Relaxed crystal structures

SmP3O9 (C2221), relaxed in r2SCAN:
{"group": "C222_1", "cell": {"a": 8.483, "b": 11.118, "c": 7.249}, "sites": [["Sm", "4a", 0.1226, 0, 0], ["P", "4a", 0.7491, 0, 0], ["P", "8c", 0.0117, 0.3246, 0.545], ["O", "4b", 0, 0.6243, 0.25], ["O", "8c", 0.0183, 0.1937, 0.9618], ["O", "8c", 0.1379, 0.3906, 0.0462], ["O", "8c", 0.152, 0.0205, 0.3306], ["O", "8c", 0.158, 0.3733, 0.462]]}

LuTa3O9 (P21), relaxed in r2SCAN:
{"group": "P2_1", "cell": {"a": 5.19, "b": 7.41, "c": 8.217, "beta": 92.53}, "sites": [["Lu", "2a", 0.0325, 0.254, 0.4343], ["Ta", "2a", 0.0028, 0.4965, -0.0009], ["Ta", "2a", 0.471, 0.0124, 0.6971], ["Ta", "2a", 0.4718, 0.4967, 0.6965], ["O", "2a", 0.1056, 0.2525, 0.9769], ["O", "2a", 0.327, 0.2541, 0.6511], ["O", "2a", 0.4158, 0.2541, 0.3129], ["O", "2a", 0.1441, 0.5706, 0.7828], ["O", "2a", 0.1444, 0.9359, 0.783], ["O", "2a", 0.2559, 0.5502, 0.4668], ["O", "2a", 0.2555, 0.958, 0.467], ["O", "2a", 0.3288, 0.5629, 0.1187], ["O", "2a", 0.3295, 0.9451, 0.1188]]}
